Relaxed structures from a DFT study of the step N-H* + SiMe3Cl → N-SiMe2Cl* + CH4 on β-Si3N4(0001) with 6.0 NH2 and 6.0 NH per nm²

They can include metastable forms, forms that only their symmetry keeps from distorting, and reference structures, such as a clean host or a free molecule. Many lattices were held, and may come from another functional. Learned potentials proposed many of the starting structures, and made any amorphous part.

A slab (45 H, 69 N and 45 Si atoms), relaxed in HSE06-D3(BJ) with the first 60 atoms held:
159
Lattice="13.1581 0 0 -6.5791 11.3953 0 0 0 19" pbc="T T F"
H 10.907 0.976 4.75
H 6.859 1.361 4.75
H 1.971 1.461 4.75
H 4.328 4.775 4.75
H 0.28 5.159 4.75
H 8.55 5.26 4.75
H -2.251 8.573 4.75
H 6.859 8.958 4.75
H 1.971 9.058 4.75
H 4.546 1.866 5.11
H -0.657 2.727 5.11
H 9.269 3.005 5.109
H -2.033 5.664 5.11
H 5.922 6.525 5.11
H 2.689 6.803 5.109
H 4.546 9.463 5.11
H -0.657 10.323 5.11
H -3.89 10.602 5.109
N 8.772 0 5.947
Si 10.487 0.212 5.947
Si 7.731 1.379 5.947
Si 1.52 2.207 5.947
N -0.203 2.392 5.947
N 4.609 2.426 5.947
N 8.752 2.779 5.947
N 2.193 3.798 5.947
Si 3.908 4.011 5.947
Si 1.152 5.177 5.947
Si 8.099 6.006 5.947
N -1.97 6.225 5.947
N 6.376 6.191 5.947
N 2.173 6.577 5.947
N -4.386 7.597 5.947
Si -2.672 7.809 5.947
Si 7.731 8.975 5.947
Si 1.52 9.804 5.947
N -0.203 9.989 5.947
N 4.609 10.023 5.947
N -4.406 10.375 5.947
N 4.386 0 7.399
N 10.985 1.02 7.399
N 1.97 1.372 7.399
N 6.783 1.406 7.399
Si 5.059 1.591 7.399
Si -1.152 2.42 7.399
Si 9.251 3.586 7.399
N -2.193 3.799 7.399
N 4.406 4.818 7.399
N 0.203 5.205 7.399
N 8.549 5.171 7.399
Si -1.52 5.389 7.399
Si 5.427 6.218 7.399
Si 2.672 7.384 7.399
N 4.386 7.597 7.399
N -2.173 8.617 7.399
N 1.97 8.969 7.399
N 6.782 9.003 7.399
Si 5.059 9.188 7.399
Si -1.152 10.017 7.399
Si -3.908 11.183 7.399
Si 10.491 0.2 8.841
Si 7.739 1.388 8.841
Si 1.507 2.21 8.841
N -0.215 2.392 8.833
N 4.615 2.416 8.833
N 8.758 2.788 8.833
Si 3.911 3.999 8.841
Si 1.16 5.187 8.841
Si 8.086 6.009 8.841
N -1.965 6.215 8.833
N 6.364 6.191 8.833
N 2.179 6.587 8.833
Si -2.667 7.797 8.841
Si 7.74 8.985 8.841
Si 1.507 9.807 8.841
N -0.215 9.989 8.833
N 4.615 10.013 8.833
N -4.4 10.385 8.833
N 8.772 0 8.872
N 2.193 3.798 8.872
N -4.386 7.597 8.872
N 10.995 1.005 10.285
N 1.952 1.371 10.285
N 6.79 1.422 10.285
Si 5.072 1.586 10.285
Si -1.163 2.412 10.285
Si 9.249 3.6 10.285
N 4.415 4.804 10.285
N 0.211 5.221 10.285
N 8.532 5.17 10.285
Si -1.507 5.384 10.285
Si 5.416 6.21 10.285
Si 2.67 7.398 10.285
N -2.163 8.602 10.285
N 1.952 8.968 10.285
N 6.79 9.019 10.285
Si 5.072 9.182 10.285
Si -1.163 10.009 10.285
Si -3.909 11.197 10.285
N 4.386 0 10.372
N -2.193 3.798 10.372
N 4.386 7.597 10.372
Si 10.474 0.224 11.735
Si 7.727 1.361 11.735
Si 1.537 2.213 11.735
N -0.156 2.431 11.661
N 4.553 2.449 11.661
N 8.761 2.718 11.661
Si 3.894 4.023 11.735
Si 1.148 5.16 11.735
Si 8.116 6.011 11.735
N -2.027 6.247 11.661
N 6.423 6.228 11.661
N 2.183 6.517 11.661
Si -2.684 7.821 11.735
Si 7.727 8.958 11.735
Si 1.536 9.809 11.735
N -0.156 10.027 11.661
N 4.552 10.045 11.661
N -4.396 10.315 11.661
N 8.772 0 11.891
N 2.193 3.799 11.891
N -4.386 7.597 11.891
H 4.112 1.821 12.33
H 9.525 2.651 12.331
H -0.479 3.127 12.33
H -2.468 5.619 12.331
H 2.947 6.449 12.331
H 6.1 6.923 12.331
H 4.111 9.417 12.33
H -3.632 10.247 12.33
H -0.479 10.723 12.331
N 10.916 1.124 13.138
N 6.727 1.295 13.138
N 2.095 1.38 13.138
N 4.337 4.922 13.138
N 0.148 5.093 13.139
N 8.673 5.179 13.139
N -2.242 8.72 13.139
N 6.727 8.891 13.138
N 2.094 8.977 13.139
H 1.811 0.418 13.243
H 11.891 1.36 13.242
H 6.036 2.022 13.243
H 8.389 4.217 13.244
H 5.312 5.157 13.244
H -0.543 5.82 13.244
H 1.81 8.015 13.244
H -1.267 8.956 13.244
H 6.035 9.618 13.243
H 10.514 0.789 14
H 7.219 1.115 14
H 2.005 1.896 14
H 3.935 4.586 14
H 0.64 4.913 14.001
H 8.583 5.695 14
H -2.644 8.385 14.001
H 7.219 8.711 14
H 2.005 9.493 14.001

A slab (2 C, 1 Cl, 50 H, 69 N and 46 Si atoms), relaxed in r2SCAN+rVV10 with the first 60 atoms held:
168
Lattice="13.1581 0 0 -6.5791 11.3953 0 0 0 22" pbc="T T F"
H 10.907 0.976 4.75
H 6.859 1.361 4.75
H 1.971 1.461 4.75
H 4.328 4.775 4.75
H 0.28 5.159 4.75
H 8.55 5.26 4.75
H -2.251 8.573 4.75
H 6.859 8.958 4.75
H 1.971 9.058 4.75
H 4.546 1.866 5.11
H -0.657 2.727 5.11
H 9.269 3.005 5.109
H -2.033 5.664 5.11
H 5.922 6.525 5.11
H 2.689 6.803 5.109
H 4.546 9.463 5.11
H -0.657 10.323 5.11
H -3.89 10.602 5.109
N 8.772 0 5.947
Si 10.487 0.212 5.947
Si 7.731 1.379 5.947
Si 1.52 2.207 5.947
N -0.203 2.392 5.947
N 4.609 2.426 5.947
N 8.752 2.779 5.947
N 2.193 3.798 5.947
Si 3.908 4.011 5.947
Si 1.152 5.177 5.947
Si 8.099 6.006 5.947
N -1.97 6.225 5.947
N 6.376 6.191 5.947
N 2.173 6.577 5.947
N -4.386 7.597 5.947
Si -2.672 7.809 5.947
Si 7.731 8.975 5.947
Si 1.52 9.804 5.947
N -0.203 9.989 5.947
N 4.609 10.023 5.947
N -4.406 10.375 5.947
N 4.386 0 7.399
N 10.985 1.02 7.399
N 1.97 1.372 7.399
N 6.783 1.406 7.399
Si 5.059 1.591 7.399
Si -1.152 2.42 7.399
Si 9.251 3.586 7.399
N -2.193 3.799 7.399
N 4.406 4.818 7.399
N 0.203 5.205 7.399
N 8.549 5.171 7.399
Si -1.52 5.389 7.399
Si 5.427 6.218 7.399
Si 2.672 7.384 7.399
N 4.386 7.597 7.399
N -2.173 8.617 7.399
N 1.97 8.969 7.399
N 6.782 9.003 7.399
Si 5.059 9.188 7.399
Si -1.152 10.017 7.399
Si -3.908 11.183 7.399
N -0.219 2.392 8.842
N 4.618 2.413 8.844
N 8.76 2.792 8.843
Si 1.159 5.189 8.85
N -1.96 6.213 8.844
N 6.361 6.19 8.843
N 2.183 6.59 8.843
N -0.22 9.988 8.845
N 4.615 10.008 8.846
N -4.4 10.389 8.843
Si 10.492 0.2 8.852
Si 7.739 1.39 8.852
Si 1.506 2.208 8.851
N 2.193 3.799 8.881
Si 3.915 3.998 8.85
Si 8.086 6.006 8.851
N -4.386 7.597 8.881
Si -2.664 7.798 8.852
Si 7.737 8.987 8.853
Si 1.504 9.801 8.856
N 2.192 11.392 8.885
N 10.989 1.002 10.304
N 1.952 1.376 10.304
N 6.795 1.422 10.307
Si 5.076 1.585 10.303
Si -1.164 2.407 10.303
Si 9.25 3.602 10.304
N 4.415 4.798 10.306
N 0.218 5.226 10.305
N 8.532 5.174 10.305
Si -1.504 5.387 10.305
Si 5.42 6.205 10.305
Si 2.673 7.399 10.299
N -2.166 8.6 10.306
N 1.939 8.966 10.317
N 6.794 9.016 10.307
Si 5.076 9.187 10.309
Si -1.167 10.01 10.304
Si -3.916 11.198 10.304
N 4.381 0.002 10.391
N -2.19 3.8 10.392
N 4.389 7.597 10.398
N -0.153 2.428 11.679
N 4.564 2.443 11.689
N 8.764 2.724 11.683
N 6.423 6.217 11.688
N -2.018 6.252 11.686
N 2.21 6.497 11.685
N -0.165 10.049 11.685
N 4.556 10.054 11.688
N -4.409 10.324 11.687
Si 10.476 0.236 11.776
Si 7.727 1.37 11.769
Si 1.537 2.205 11.767
Si 3.903 4.014 11.764
Si 1.147 5.149 11.764
Si 8.119 6.007 11.769
Si -2.683 7.825 11.769
Si 7.721 8.961 11.773
Si 1.524 9.818 11.779
N 8.77 0.001 11.946
N 2.199 3.793 11.93
N -4.387 7.598 11.932
H 3.014 6.36 12.305
H 4.141 1.81 12.368
H 9.528 2.665 12.36
H -0.497 3.101 12.365
H -2.439 5.618 12.367
H 6.088 6.904 12.365
H 4.205 9.426 12.407
H -3.654 10.285 12.373
H -0.51 10.726 12.366
H 1.926 7.875 12.855
N 1.967 8.864 13.146
N 10.917 1.165 13.158
N 6.735 1.333 13.187
N 2.095 1.376 13.176
N 4.339 4.926 13.169
N 0.144 5.09 13.165
N 8.683 5.175 13.172
N -2.236 8.731 13.169
N 6.721 8.884 13.178
H 1.776 0.428 13.32
H 11.901 1.372 13.265
H 6.062 2.083 13.278
H 8.392 4.216 13.303
H 5.319 5.138 13.297
H -0.528 5.834 13.298
H -1.256 8.95 13.29
H 6.067 9.633 13.358
H 10.536 0.79 14.019
H 7.282 1.238 14.035
H 2.038 1.917 14.028
H 3.917 4.591 14.026
H 0.628 4.862 14.022
H 8.628 5.703 14.032
H -2.662 8.424 14.033
H 7.201 8.612 14.026
Si 1.98 9.01 14.835
H 0.221 10.758 14.972
H 3.07 6.821 15.12
H 1.321 6.71 15.383
H -0.351 9.197 15.549
Cl 3.654 10.119 15.466
C 2.209 7.321 15.573
C 0.505 9.88 15.557
H 0.68 10.188 16.59
H 2.367 7.373 16.652

A slab (2 C, 1 Cl, 50 H, 69 N and 46 Si atoms), relaxed in rev-vdW-DF2 with the first 60 atoms held:
168
Lattice="13.1581 0 0 -6.5791 11.3953 0 0 0 22" pbc="T T F"
H 10.907 0.976 4.75
H 6.859 1.361 4.75
H 1.971 1.461 4.75
H 4.328 4.775 4.75
H 0.28 5.159 4.75
H 8.55 5.26 4.75
H -2.251 8.573 4.75
H 6.859 8.958 4.75
H 1.971 9.058 4.75
H 4.546 1.866 5.11
H -0.657 2.727 5.11
H 9.269 3.005 5.109
H -2.033 5.664 5.11
H 5.922 6.525 5.11
H 2.689 6.803 5.109
H 4.546 9.463 5.11
H -0.657 10.323 5.11
H -3.89 10.602 5.109
N 8.772 0 5.947
Si 10.487 0.212 5.947
Si 7.731 1.379 5.947
Si 1.52 2.207 5.947
N -0.203 2.392 5.947
N 4.609 2.426 5.947
N 8.752 2.779 5.947
N 2.193 3.798 5.947
Si 3.908 4.011 5.947
Si 1.152 5.177 5.947
Si 8.099 6.006 5.947
N -1.97 6.225 5.947
N 6.376 6.191 5.947
N 2.173 6.577 5.947
N -4.386 7.597 5.947
Si -2.672 7.809 5.947
Si 7.731 8.975 5.947
Si 1.52 9.804 5.947
N -0.203 9.989 5.947
N 4.609 10.023 5.947
N -4.406 10.375 5.947
N 4.386 0 7.399
N 10.985 1.02 7.399
N 1.97 1.372 7.399
N 6.783 1.406 7.399
Si 5.059 1.591 7.399
Si -1.152 2.42 7.399
Si 9.251 3.586 7.399
N -2.193 3.799 7.399
N 4.406 4.818 7.399
N 0.203 5.205 7.399
N 8.549 5.171 7.399
Si -1.52 5.389 7.399
Si 5.427 6.218 7.399
Si 2.672 7.384 7.399
N 4.386 7.597 7.399
N -2.173 8.617 7.399
N 1.97 8.969 7.399
N 6.782 9.003 7.399
Si 5.059 9.188 7.399
Si -1.152 10.017 7.399
Si -3.908 11.183 7.399
Si 10.495 0.207 8.868
Si 7.732 1.388 8.868
Si 1.51 2.202 8.867
N -0.218 2.394 8.855
N 4.616 2.413 8.856
N 8.762 2.79 8.855
N 2.193 3.799 8.9
Si 3.917 4.004 8.866
Si 1.152 5.188 8.866
Si 8.091 6.001 8.867
N -1.962 6.212 8.856
N 6.361 6.192 8.856
N 2.184 6.589 8.855
N -4.386 7.597 8.9
Si -2.662 7.805 8.868
Si 7.73 8.986 8.868
Si 1.508 9.795 8.873
N -0.22 9.99 8.857
N 4.613 10.008 8.858
N -4.399 10.387 8.855
N 2.192 11.392 8.904
N 10.995 1 10.333
N 1.947 1.372 10.333
N 6.794 1.429 10.336
Si 5.069 1.591 10.328
Si -1.154 2.41 10.329
Si 9.248 3.593 10.329
N 4.421 4.796 10.335
N 0.217 5.233 10.335
N 8.527 5.17 10.333
Si -1.511 5.394 10.331
Si 5.429 6.208 10.331
Si 2.67 7.39 10.326
N -2.161 8.598 10.335
N 1.933 8.962 10.348
N 6.792 9.023 10.336
Si 5.068 9.193 10.334
Si -1.158 10.012 10.331
Si -3.918 11.188 10.33
N 4.381 0.001 10.414
N -2.19 3.8 10.415
N 4.389 7.597 10.421
N -0.158 2.433 11.727
N 4.561 2.435 11.736
N 8.771 2.727 11.731
N -2.02 6.246 11.734
N 6.417 6.221 11.736
N 2.217 6.498 11.734
N 4.554 10.047 11.734
N -0.171 10.052 11.735
N -4.403 10.326 11.735
Si 10.481 0.242 11.819
Si 7.719 1.373 11.813
Si 1.539 2.197 11.811
Si 3.909 4.019 11.807
Si 1.139 5.151 11.808
Si 8.12 5.999 11.812
Si -2.679 7.831 11.812
Si 7.712 8.964 11.816
Si 1.527 9.812 11.826
N 8.77 0.003 11.992
N 2.199 3.792 11.979
N 8.769 7.598 11.979
H 3.038 6.343 12.347
H 4.107 1.794 12.406
H 9.554 2.646 12.401
H -0.493 3.137 12.402
H -2.473 5.604 12.405
H 6.09 6.938 12.403
H 4.168 9.406 12.44
H -3.625 10.262 12.41
H -0.509 10.759 12.405
H 1.952 7.857 12.903
N 10.915 1.185 13.21
N 6.715 1.324 13.237
N 2.117 1.365 13.226
N 4.341 4.948 13.218
N 0.123 5.077 13.215
N 8.704 5.165 13.222
N -2.243 8.754 13.219
N 1.985 8.856 13.2
N 6.701 8.87 13.229
H 11.905 1.411 13.308
H 6.023 2.071 13.319
H 8.423 4.193 13.346
H 5.33 5.173 13.336
H -0.57 5.816 13.338
H -1.257 8.99 13.338
H 1.808 0.401 13.361
H 6.031 9.619 13.405
H 10.544 0.79 14.078
H 7.268 1.243 14.094
H 2.042 1.907 14.088
H 3.926 4.599 14.084
H 0.616 4.864 14.082
H 8.631 5.697 14.09
H -2.667 8.433 14.09
H 7.196 8.612 14.084
Si 1.992 9.009 14.901
H 0.227 10.775 15.052
H 3.122 6.826 15.215
H 1.355 6.682 15.444
Cl 3.67 10.137 15.546
H -0.36 9.193 15.606
C 0.505 9.879 15.628
C 2.235 7.314 15.651
H 2.37 7.377 16.742
H 0.682 10.171 16.675

A slab (2 C, 1 Cl, 50 H, 69 N and 46 Si atoms), relaxed in PBEsol with the first 60 atoms held:
168
Lattice="13.1581 0 0 -6.5791 11.3953 0 0 0 22" pbc="T T F"
H 10.907 0.976 4.75
H 6.859 1.361 4.75
H 1.971 1.461 4.75
H 4.328 4.775 4.75
H 0.28 5.159 4.75
H 8.55 5.26 4.75
H -2.251 8.573 4.75
H 6.859 8.958 4.75
H 1.971 9.058 4.75
H 4.546 1.866 5.11
H -0.657 2.727 5.11
H 9.269 3.005 5.109
H -2.033 5.664 5.11
H 5.922 6.525 5.11
H 2.689 6.803 5.109
H 4.546 9.463 5.11
H -0.657 10.323 5.11
H -3.89 10.602 5.109
N 8.772 0 5.947
Si 10.487 0.212 5.947
Si 7.731 1.379 5.947
Si 1.52 2.207 5.947
N -0.203 2.392 5.947
N 4.609 2.426 5.947
N 8.752 2.779 5.947
N 2.193 3.798 5.947
Si 3.908 4.011 5.947
Si 1.152 5.177 5.947
Si 8.099 6.006 5.947
N -1.97 6.225 5.947
N 6.376 6.191 5.947
N 2.173 6.577 5.947
N -4.386 7.597 5.947
Si -2.672 7.809 5.947
Si 7.731 8.975 5.947
Si 1.52 9.804 5.947
N -0.203 9.989 5.947
N 4.609 10.023 5.947
N -4.406 10.375 5.947
N 4.386 0 7.399
N 10.985 1.02 7.399
N 1.97 1.372 7.399
N 6.783 1.406 7.399
Si 5.059 1.591 7.399
Si -1.152 2.42 7.399
Si 9.251 3.586 7.399
N -2.193 3.799 7.399
N 4.406 4.818 7.399
N 0.203 5.205 7.399
N 8.549 5.171 7.399
Si -1.52 5.389 7.399
Si 5.427 6.218 7.399
Si 2.672 7.384 7.399
N 4.386 7.597 7.399
N -2.173 8.617 7.399
N 1.97 8.969 7.399
N 6.782 9.003 7.399
Si 5.059 9.188 7.399
Si -1.152 10.017 7.399
Si -3.908 11.183 7.399
N -0.215 2.397 8.849
N 4.611 2.414 8.85
N 8.763 2.786 8.85
N 6.364 6.195 8.85
N -4.398 10.384 8.85
Si 10.493 0.208 8.861
Si 7.731 1.387 8.862
Si 1.511 2.203 8.86
N 2.193 3.799 8.899
Si 3.915 4.005 8.86
Si 1.152 5.187 8.86
Si 8.092 6.001 8.861
N -1.966 6.213 8.85
N 2.185 6.585 8.85
N -4.386 7.597 8.899
Si -2.663 7.805 8.861
Si 7.731 8.984 8.861
Si 1.51 9.797 8.866
N -0.217 9.993 8.851
N 4.609 10.009 8.85
N 2.192 11.392 8.902
N 11.004 1.001 10.32
N 1.944 1.365 10.319
N 6.786 1.433 10.321
Si 5.061 1.592 10.321
Si -1.151 2.415 10.321
Si 9.25 3.585 10.322
N 4.427 4.801 10.32
N 0.21 5.239 10.321
N 8.525 5.16 10.32
Si -1.518 5.394 10.323
Si 5.432 6.214 10.322
Si 2.673 7.386 10.317
N -2.153 8.601 10.32
N 1.934 8.954 10.333
N 6.787 9.028 10.32
Si 5.063 9.193 10.322
Si -1.154 10.017 10.322
Si -3.915 11.184 10.322
N 4.381 0.001 10.407
N -2.19 3.8 10.408
N 4.389 7.597 10.411
N -0.155 2.45 11.719
N 4.541 2.434 11.726
N 8.783 2.71 11.722
N -2.039 6.241 11.725
N 6.422 6.241 11.726
N 2.22 6.501 11.73
N 4.539 10.041 11.721
N -0.166 10.061 11.725
N -4.389 10.313 11.724
Si 10.476 0.24 11.794
Si 7.719 1.363 11.789
Si 1.542 2.204 11.787
Si 3.902 4.025 11.784
Si 1.139 5.154 11.787
Si 8.124 6.002 11.787
Si -2.684 7.833 11.787
Si 7.713 8.959 11.79
Si 1.531 9.809 11.804
N 2.196 3.798 11.962
N 8.769 7.598 11.963
N 2.191 11.394 11.969
H 3.056 6.296 12.32
H 4.004 1.802 12.355
H 9.597 2.558 12.356
H -0.443 3.22 12.355
H -2.573 5.608 12.355
H 6.143 7.023 12.352
H 4.073 9.402 12.385
H -3.576 10.171 12.357
H -0.456 10.831 12.36
H 1.993 7.847 12.853
H 1.911 0.352 13.202
N 10.913 1.205 13.159
N 2.15 1.347 13.163
N 6.68 1.3 13.175
H 11.895 1.498 13.177
H 5.929 2 13.169
H 8.514 4.141 13.189
N 4.343 4.988 13.157
N 0.09 5.068 13.158
N 8.734 5.142 13.159
H 5.326 5.283 13.182
H -0.663 5.762 13.191
N -2.245 8.791 13.16
N 2.015 8.853 13.163
N 6.671 8.854 13.17
H -1.266 9.092 13.203
H 5.949 9.572 13.266
H 10.617 0.795 14.05
H 7.188 1.295 14.063
H 2.024 1.817 14.06
H 4.013 4.634 14.056
H 0.547 4.925 14.059
H 8.612 5.602 14.062
H -2.602 8.465 14.059
H 7.143 8.667 14.055
Si 2.003 9.027 14.86
H 0.236 10.781 14.952
H 3.144 6.86 15.203
H 1.375 6.712 15.434
H -0.355 9.207 15.532
Cl 3.651 10.18 15.504
C 2.254 7.35 15.633
C 0.508 9.896 15.553
H 0.673 10.21 16.597
H 2.389 7.43 16.724

A slab (2 C, 1 Cl, 50 H, 69 N and 46 Si atoms), relaxed in HSE06-D3(BJ) with the first 60 atoms held:
168
Lattice="13.1581 0 0 -6.5791 11.3953 0 0 0 22" pbc="T T F"
H 10.907 0.976 4.75
H 6.859 1.361 4.75
H 1.971 1.461 4.75
H 4.328 4.775 4.75
H 0.28 5.159 4.75
H 8.55 5.26 4.75
H -2.251 8.573 4.75
H 6.859 8.958 4.75
H 1.971 9.058 4.75
H 4.546 1.866 5.11
H -0.657 2.727 5.11
H 9.269 3.005 5.109
H -2.033 5.664 5.11
H 5.922 6.525 5.11
H 2.689 6.803 5.109
H 4.546 9.463 5.11
H -0.657 10.323 5.11
H -3.89 10.602 5.109
N 8.772 0 5.947
Si 10.487 0.212 5.947
Si 7.731 1.379 5.947
Si 1.52 2.207 5.947
N -0.203 2.392 5.947
N 4.609 2.426 5.947
N 8.752 2.779 5.947
N 2.193 3.798 5.947
Si 3.908 4.011 5.947
Si 1.152 5.177 5.947
Si 8.099 6.006 5.947
N -1.97 6.225 5.947
N 6.376 6.191 5.947
N 2.173 6.577 5.947
N -4.386 7.597 5.947
Si -2.672 7.809 5.947
Si 7.731 8.975 5.947
Si 1.52 9.804 5.947
N -0.203 9.989 5.947
N 4.609 10.023 5.947
N -4.406 10.375 5.947
N 4.386 0 7.399
N 10.985 1.02 7.399
N 1.97 1.372 7.399
N 6.783 1.406 7.399
Si 5.059 1.591 7.399
Si -1.152 2.42 7.399
Si 9.251 3.586 7.399
N -2.193 3.799 7.399
N 4.406 4.818 7.399
N 0.203 5.205 7.399
N 8.549 5.171 7.399
Si -1.52 5.389 7.399
Si 5.427 6.218 7.399
Si 2.672 7.384 7.399
N 4.386 7.597 7.399
N -2.173 8.617 7.399
N 1.97 8.969 7.399
N 6.782 9.003 7.399
Si 5.059 9.188 7.399
Si -1.152 10.017 7.399
Si -3.908 11.183 7.399
Si 10.49 0.2 8.842
Si 7.74 1.388 8.843
Si 1.507 2.21 8.841
N -0.215 2.394 8.833
N 4.615 2.416 8.835
N 8.76 2.787 8.834
Si 3.912 3.998 8.841
Si 1.161 5.187 8.84
Si 8.088 6.008 8.842
N -1.964 6.215 8.834
N 6.365 6.191 8.834
N 2.183 6.586 8.833
Si -2.667 7.798 8.842
Si 7.739 8.984 8.842
Si 1.505 9.804 8.845
N -0.216 9.99 8.835
N 4.612 10.011 8.836
N -4.4 10.385 8.834
N 2.193 3.799 8.874
N -4.385 7.597 8.874
N 2.192 11.393 8.876
N 10.995 1.005 10.283
N 1.951 1.37 10.283
N 6.79 1.424 10.287
Si 5.072 1.584 10.286
Si -1.163 2.412 10.285
Si 9.253 3.599 10.286
N 4.419 4.802 10.285
N 0.212 5.23 10.284
N 8.531 5.168 10.284
Si -1.508 5.386 10.287
Si 5.42 6.209 10.287
Si 2.676 7.397 10.28
N -2.161 8.603 10.285
N 1.941 8.96 10.294
N 6.789 9.02 10.285
Si 5.072 9.185 10.289
Si -1.166 10.013 10.287
Si -3.912 11.195 10.286
N 4.382 0.001 10.373
N -2.19 3.8 10.373
N 4.389 7.597 10.378
Si 10.473 0.234 11.741
Si 7.73 1.366 11.737
Si 1.538 2.21 11.735
N -0.151 2.44 11.656
N 4.552 2.441 11.666
N 8.773 2.715 11.661
Si 3.899 4.015 11.732
Si 1.149 5.15 11.732
Si 8.118 6.01 11.736
N -2.029 6.249 11.664
N 6.424 6.228 11.665
N 2.214 6.495 11.662
Si -2.687 7.824 11.736
Si 7.723 8.959 11.739
Si 1.527 9.819 11.743
N -0.161 10.054 11.662
N 4.547 10.051 11.662
N -4.4 10.315 11.664
N 8.771 0 11.901
N 2.198 3.795 11.89
N 8.77 7.598 11.892
H 4.096 1.815 12.328
H 9.544 2.627 12.323
H -0.472 3.139 12.325
H -2.483 5.622 12.328
H 3.019 6.339 12.273
H 6.11 6.938 12.325
H -3.634 10.242 12.332
H -0.483 10.754 12.328
H 4.166 9.426 12.365
H 1.952 7.882 12.806
N 10.916 1.163 13.118
N 6.732 1.328 13.144
N 2.101 1.376 13.132
N 4.339 4.932 13.126
N 0.14 5.088 13.123
N 8.686 5.173 13.13
N -2.243 8.735 13.127
N 1.982 8.867 13.101
N 6.719 8.88 13.137
H 1.818 0.413 13.236
H 11.893 1.407 13.184
H 6.027 2.05 13.194
H 8.426 4.202 13.223
H 5.315 5.175 13.215
H -0.564 5.804 13.219
H -1.271 8.99 13.219
H 6.043 9.613 13.286
H 10.576 0.777 13.987
H 7.262 1.278 14.002
H 2.012 1.886 13.998
H 3.956 4.588 13.995
H 0.612 4.893 13.993
H 8.601 5.673 14.002
H -2.639 8.421 14
H 7.195 8.642 13.994
Si 1.992 9.01 14.786
H 0.262 10.779 14.927
H 3.085 6.827 15.083
H 1.332 6.705 15.317
Cl 3.662 10.109 15.428
C 2.214 7.319 15.523
H -0.349 9.218 15.463
C 0.517 9.886 15.5
H 0.683 10.17 16.541
H 2.354 7.374 16.604
